Relaxed structures from a DFT study of Si2H6 adsorbed on Si-terminated TaSi2(10-12)

They can include metastable forms and reference structures, such as a clean host or a free molecule. Learned potentials proposed many of the starting structures, and made any amorphous part.

A slab (H6Si62Ta27), relaxed in rev-vdW-DF2 with the first 45 atoms held:
95
Lattice="14.3049 0 0 -4.6427 10.6756 0 0 0 25" pbc="T T F"
Si 10.787 1.638 6
Si 6.519 2.264 6.038
Si -0.298 5.197 6
Si 9.74 5.822 6.038
Si 2.923 8.755 6
Si -1.344 9.381 6.038
Si 13.721 0.529 6.488
Si 2.636 4.087 6.488
Si 5.857 7.646 6.488
Ta 8.317 0.564 6.88
Si 4.068 1.101 6.86
Ta 11.538 4.123 6.88
Si 7.289 4.66 6.86
Ta 0.454 7.681 6.88
Si 10.509 8.218 6.86
Ta 0.257 3.004 7.31
Ta 3.478 6.563 7.31
Ta 6.698 10.121 7.31
Ta 1.67 0.107 7.74
Ta 4.891 3.665 7.74
Ta 8.112 7.224 7.74
Si 9.069 3.049 7.759
Si -2.015 6.607 7.759
Si 1.205 10.166 7.759
Si 12.182 1.921 8.132
Si 1.098 5.48 8.132
Si 4.319 9.038 8.132
Si 6.761 2.045 8.581
Si 2.493 2.671 8.62
Si 9.981 5.604 8.581
Si 5.714 6.229 8.62
Si -1.103 9.162 8.581
Si 8.935 9.788 8.62
Si 9.695 0.936 9.069
Si -1.389 4.494 9.069
Si 1.831 8.053 9.069
Si 0.042 1.508 9.442
Si 3.263 5.067 9.442
Si 6.483 8.625 9.442
Ta 4.291 0.971 9.461
Ta 7.512 4.53 9.461
Ta 10.733 8.088 9.461
Ta 10.536 3.411 9.891
Ta -0.548 6.97 9.891
Ta 2.672 10.528 9.891
Ta 11.944 0.518 10.295
Si 5.044 3.445 10.311
Ta 0.87 4.092 10.335
Si 8.259 6.992 10.31
Ta 4.084 7.63 10.303
Si -2.802 10.57 10.335
Si 8.172 2.331 10.69
Si 11.395 5.885 10.7
Si 0.302 9.452 10.738
Si 1.717 6.666 11.142
Si 2.706 2.426 11.233
Si 12.774 3.076 11.174
Si 9.131 9.557 11.183
Si 4.92 10.194 11.157
Si 5.926 6.015 11.259
Si 5.646 1.364 11.706
Si 8.859 4.916 11.722
Si -2.235 8.487 11.711
Ta 0.263 1.394 12.029
Ta 3.504 4.964 12.02
Ta 6.723 8.518 12.024
Si 10.402 1.919 12.192
Si -0.692 5.431 12.185
Si 2.553 9.026 12.179
Ta 6.538 3.787 12.393
Ta 9.747 7.35 12.385
Ta 3.326 0.22 12.513
Ta 7.934 0.92 12.83
Ta 11.123 4.447 12.838
Si 12.21 0.242 12.936
Si 4.357 7.39 12.943
Ta 0.037 8.044 12.931
Si 1.138 3.737 12.972
Si 4.127 2.714 13.22
Si -3.909 9.798 13.223
Si 7.359 6.221 13.252
Si 1.609 6.012 13.54
Si -2.255 6.791 13.531
Si 12.696 2.587 13.58
Si 8.861 3.307 13.617
Si 4.955 9.801 13.563
Si 1.12 10.47 13.59
H 3.035 0.271 14.428
Si -1.17 9.421 14.85
H 1.934 6.114 15.168
Si 0.987 7.597 15.299
H -2.449 8.983 15.515
H 2.14 8.339 15.901
H -0.318 9.879 16.018
H 0.192 6.961 16.399

A slab (H6Si62Ta27), relaxed in rev-vdW-DF2 with the first 45 atoms held:
95
Lattice="14.3049 0 0 -4.6427 10.6756 0 0 0 25" pbc="T T F"
Si 10.787 1.638 6
Si 6.519 2.264 6.038
Si -0.298 5.197 6
Si 9.74 5.822 6.038
Si 2.923 8.755 6
Si -1.344 9.381 6.038
Si 13.721 0.529 6.488
Si 2.636 4.087 6.488
Si 5.857 7.646 6.488
Ta 8.317 0.564 6.88
Si 4.068 1.101 6.86
Ta 11.538 4.123 6.88
Si 7.289 4.66 6.86
Ta 0.454 7.681 6.88
Si 10.509 8.218 6.86
Ta 0.257 3.004 7.31
Ta 3.478 6.563 7.31
Ta 6.698 10.121 7.31
Ta 1.67 0.107 7.74
Ta 4.891 3.665 7.74
Ta 8.112 7.224 7.74
Si 9.069 3.049 7.759
Si -2.015 6.607 7.759
Si 1.205 10.166 7.759
Si 12.182 1.921 8.132
Si 1.098 5.48 8.132
Si 4.319 9.038 8.132
Si 6.761 2.045 8.581
Si 2.493 2.671 8.62
Si 9.981 5.604 8.581
Si 5.714 6.229 8.62
Si -1.103 9.162 8.581
Si 8.935 9.788 8.62
Si 9.695 0.936 9.069
Si -1.389 4.494 9.069
Si 1.831 8.053 9.069
Si 0.042 1.508 9.442
Si 3.263 5.067 9.442
Si 6.483 8.625 9.442
Ta 4.291 0.971 9.461
Ta 7.512 4.53 9.461
Ta 10.733 8.088 9.461
Ta 10.536 3.411 9.891
Ta -0.548 6.97 9.891
Ta 2.672 10.528 9.891
Ta 11.952 0.519 10.308
Si 5.038 3.438 10.306
Ta 0.861 4.076 10.305
Si 8.287 7.012 10.337
Ta 4.085 7.638 10.299
Si -2.823 10.564 10.316
Si 8.179 2.329 10.695
Si 11.398 5.877 10.739
Si 0.313 9.447 10.687
Si 12.771 3.094 11.188
Si 5.911 6.009 11.208
Si 1.7 6.642 11.162
Si 9.133 9.547 11.247
Si 4.913 10.203 11.174
Si 2.7 2.459 11.263
Si 5.644 1.362 11.713
Si 8.869 4.92 11.695
Si -2.202 8.478 11.689
Ta 0.274 1.413 12.027
Ta 3.506 4.965 12.023
Ta 6.71 8.528 12.024
Si 10.421 1.905 12.202
Si -0.661 5.466 12.207
Si 2.549 9.037 12.2
Ta 3.329 0.233 12.392
Ta 6.534 3.794 12.373
Ta 9.771 7.336 12.527
Ta 7.905 0.9 12.832
Ta 0.078 8.047 12.83
Si 1.137 3.83 12.948
Si 4.354 7.371 12.94
Si 12.203 0.233 12.965
Ta 11.114 4.497 12.961
Si 4.152 2.667 13.247
Si 7.27 6.234 13.213
Si -3.694 9.843 13.189
Si 8.822 3.248 13.541
Si 12.729 2.582 13.584
Si 1.707 6.223 13.567
Si -2.089 6.934 13.591
Si 4.864 9.736 13.579
Si 1.013 10.434 13.616
H 9.437 7.672 14.353
H 11.073 4.77 14.861
Si 10.043 6.118 14.92
H 11.03 6.831 15.824
H 7.801 4.123 16.278
H 7.232 6.49 16.427
Si 8.351 5.497 16.474
H 8.992 5.569 17.826
